Relaxed surfaces of NbMg2N3 (Cc)

Miller indices refer to the conventional cell with roughly a = 5.4 Å, b = 9.2 Å, c = 5.4 Å, beta = 110.7°. A slab's termination, or an adsorbate's site, needn't be the most stable one. Unless it was free, the lattice is the bulk crystal's, which may come from another functional.

A (10-1) slab (20 Mg, 30 N and 10 Nb atoms), relaxed in r2SCAN with the first 12 atoms held:
60
Lattice="6.1912 0 0 0 9.269 0 0 0 23.8025" pbc="T T F"
N 3.882 0.727 11.794
N 0.786 3.908 11.794
Mg 5.445 2.277 11.918
Mg 2.349 2.358 11.918
Mg 2.313 5.418 11.869
N 3.954 6.9 11.897
N 0.859 7.004 11.897
Mg 5.408 8.486 11.869
N 0.856 0.704 11.979
N 3.951 3.931 11.979
Nb 5.259 5.401 12.008
Nb 2.163 8.502 12.008
N 0.658 0.703 7.451
Mg 2.248 2.29 7.527
Mg 5.343 2.344 7.527
N 3.754 3.932 7.451
Mg 5.406 5.442 7.493
N 3.765 6.901 7.495
N 0.669 7.002 7.495
Mg 2.31 8.462 7.493
N 3.881 0.692 7.659
N 0.785 3.943 7.659
Nb 2.464 5.366 7.682
Nb 5.56 8.538 7.682
N 2.324 5.37 9.632
N 5.42 8.533 9.632
Mg 0.733 0.799 9.708
Nb 3.672 0.788 9.697
N 2.345 2.267 9.735
N 5.441 2.367 9.735
Nb 0.577 3.847 9.697
Mg 3.829 3.835 9.708
Mg 3.891 6.942 9.712
Mg 0.795 6.962 9.712
N 5.466 5.354 9.861
N 2.37 8.55 9.861
Mg 3.945 0.764 14.004
Mg 0.85 3.871 14.004
N 2.36 2.299 14.133
N 5.456 2.335 14.133
N 5.394 5.322 14.059
Mg 0.773 6.94 14.117
Mg 3.868 6.964 14.117
N 2.299 8.582 14.059
Nb 0.939 0.866 14.238
Nb 4.035 3.769 14.238
N 2.367 5.354 14.248
N 5.463 8.55 14.248
N 0.815 0.72 16.207
N 3.91 3.915 16.207
Nb 2.181 5.384 16.188
Nb 5.277 8.52 16.188
Mg 5.461 5.432 16.329
Mg 2.365 8.471 16.329
Mg 2.441 2.286 16.363
Mg 5.536 2.348 16.363
N 0.898 6.908 16.354
N 3.994 6.996 16.354
N 4.029 0.702 16.451
N 0.933 3.932 16.451

A (010) slab (12 Mg, 18 N and 6 Nb atoms), relaxed in r2SCAN:
36
Lattice="5.3738 0 0 1.8262 5.074 0 0 0 28.6024" pbc="T T F"
N 4.222 3.809 7.506
Mg 5.743 5.004 7.609
Nb 4.703 2.707 8.94
Mg 3.249 5.062 8.929
N 3.253 1.319 8.973
N 6.729 3.809 8.981
N 0.551 1.326 10.313
Nb 2.045 2.633 10.352
N 3.995 3.717 10.415
Mg 4.083 0.08 10.499
N 1.409 3.736 11.919
Mg 4.935 2.525 12.045
Mg 3.161 5.053 11.957
N 3.193 1.207 12.054
Nb 3.847 0.074 13.537
Mg 2.267 2.57 13.5
N 0.435 1.162 13.584
N 4.144 3.863 13.578
N 3.122 1.162 15.018
N 1.457 3.863 15.025
Nb 1.16 0.074 15.065
Mg 4.954 2.57 15.103
N 0.507 1.207 16.549
Mg 2.248 2.525 16.557
Mg 5.848 5.053 16.646
N 4.096 3.736 16.683
Mg 1.396 0.08 18.103
N 6.682 3.717 18.188
N 3.238 1.326 18.289
Nb 4.732 2.633 18.251
N 0.566 1.319 19.63
N 4.042 3.809 19.622
Nb 2.016 2.707 19.663
Mg 5.936 5.062 19.674
Mg 3.056 5.004 20.993
N 1.536 3.809 21.097

A (131) slab (20 Mg, 30 N and 10 Nb atoms), relaxed in r2SCAN with the first 12 atoms held:
60
Lattice="6.9147 0 0 2.7832 8.3571 0 0 0 23.7496" pbc="T T F"
Nb 2.966 2.393 11.764
Nb 5.727 3.788 11.772
N 2.479 0.459 11.856
Mg 7.234 1.053 11.928
N 5.187 1.872 11.921
N 1.122 3.129 11.903
N 3.874 4.441 11.889
Mg 1.765 5.214 11.87
Mg 4.491 6.673 11.881
Mg 7.274 8.061 11.866
N 6.551 5.864 11.986
N 2.444 7.331 11.976
Mg 0.375 1.057 7.506
N 5.284 1.876 7.455
Mg 3.091 2.511 7.509
N 7.944 3.313 7.475
N 3.947 4.528 7.494
N 6.663 5.877 7.494
Mg 4.532 6.595 7.513
Mg 7.351 8.088 7.5
N 2.457 0.397 7.603
N 2.423 7.231 7.61
Nb 5.788 3.741 7.66
Nb 8.503 5.314 7.701
Nb 2.563 0.309 9.539
N 8.659 5.296 9.631
N 0.349 0.932 9.699
Mg 5.206 1.715 9.689
Mg 7.948 3.108 9.688
N 5.873 3.816 9.666
Mg 3.782 4.565 9.679
N 4.457 6.754 9.733
N 7.252 8.043 9.704
N 3.065 2.373 9.757
Mg 6.569 5.959 9.834
Nb 2.54 7.43 9.82
N 5.915 3.89 13.923
Mg 2.449 0.318 14.044
N 7.324 7.914 14.047
Mg 5.2 1.751 14.061
N 3.125 2.443 14.098
Mg 7.943 3.187 14.059
Mg 3.765 4.527 14.079
N 8.648 5.309 14.079
Nb 6.38 5.872 14.128
N 4.52 6.593 14.055
N 0.344 1.005 14.164
Nb 9.172 7.191 14.175
Nb 0.472 1.072 16.089
Nb 3.242 2.496 16.07
N 6.525 5.872 16.138
N 9.351 7.39 16.163
N 2.315 0.434 16.31
N 5.083 1.737 16.281
N 1.011 2.992 16.284
Mg 5.868 3.805 16.261
N 3.699 4.38 16.32
Mg 8.571 5.135 16.276
Mg 4.453 6.53 16.268
Mg 7.197 7.999 16.262

A (111) slab (16 Mg, 24 N and 8 Nb atoms), relaxed in r2SCAN with the first 17 atoms held:
48
Lattice="5.3618 0 0 1.7348 8.0269 0 0 0 25.632" pbc="T T F"
Nb 4.459 0.689 11.14
N 3.665 2.777 11.347
Mg 2.618 4.842 11.287
N 1.735 6.942 11.29
Nb 5.327 3.491 12.122
N 0.799 1.686 12.297
Mg 3.514 7.657 12.259
N 4.424 5.53 12.37
N 3.548 0.392 13.346
Mg 2.643 2.376 13.288
N 1.824 4.446 13.313
Mg 6.262 6.422 13.262
Nb 3.544 5.095 14.076
Mg 5.33 1.222 14.223
N 4.447 3.321 14.226
N 2.75 7.184 14.284
Nb 4.412 7.898 15.058
N 5.527 3.755 7.421
Mg 1.003 1.683 7.504
Mg 4.612 5.701 7.474
N 3.564 7.709 7.472
Mg 3.479 0.477 8.411
N 2.611 2.545 8.432
N 6.281 6.396 8.389
Nb 1.643 4.235 8.523
Nb 2.567 7.143 9.014
Mg 4.377 3.23 9.218
N 5.311 1.128 9.344
N 3.444 5.307 9.259
N 2.75 0.054 10.392
Mg 1.82 1.954 10.372
N 6.207 4.017 10.351
Mg 5.253 6.05 10.372
Mg 6.218 4.045 15.153
N 5.222 6.08 15.161
N 1.786 1.932 15.26
Mg 3.598 2.795 16.348
N 2.603 4.802 16.301
Mg 1.746 6.827 16.312
N 4.52 0.831 16.354
Nb 1.036 1.524 16.998
N 5.368 3.609 17.071
Mg 4.395 5.643 17.098
N 3.554 7.721 17.056
Nb 1.484 4.396 17.898
Mg 3.528 0.143 18.089
N 2.278 2.482 18.205
N 6.103 6.19 18.226
